Relaxed crystal structures

Hf4NbC5 (R-3m), relaxed in PBEsol:
{"group": "R-3m", "cell": {"a": 3.234, "c": 39.603}, "sites": [["Hf", "6c", 0, 0, 0.2003], ["Hf", "6c", 0, 0, 0.3992], ["Nb", "3a", 0, 0, 0], ["C", "3b", 0, 0, 0.5], ["C", "6c", 0, 0, 0.0991], ["C", "6c", 0, 0, 0.3016]]}
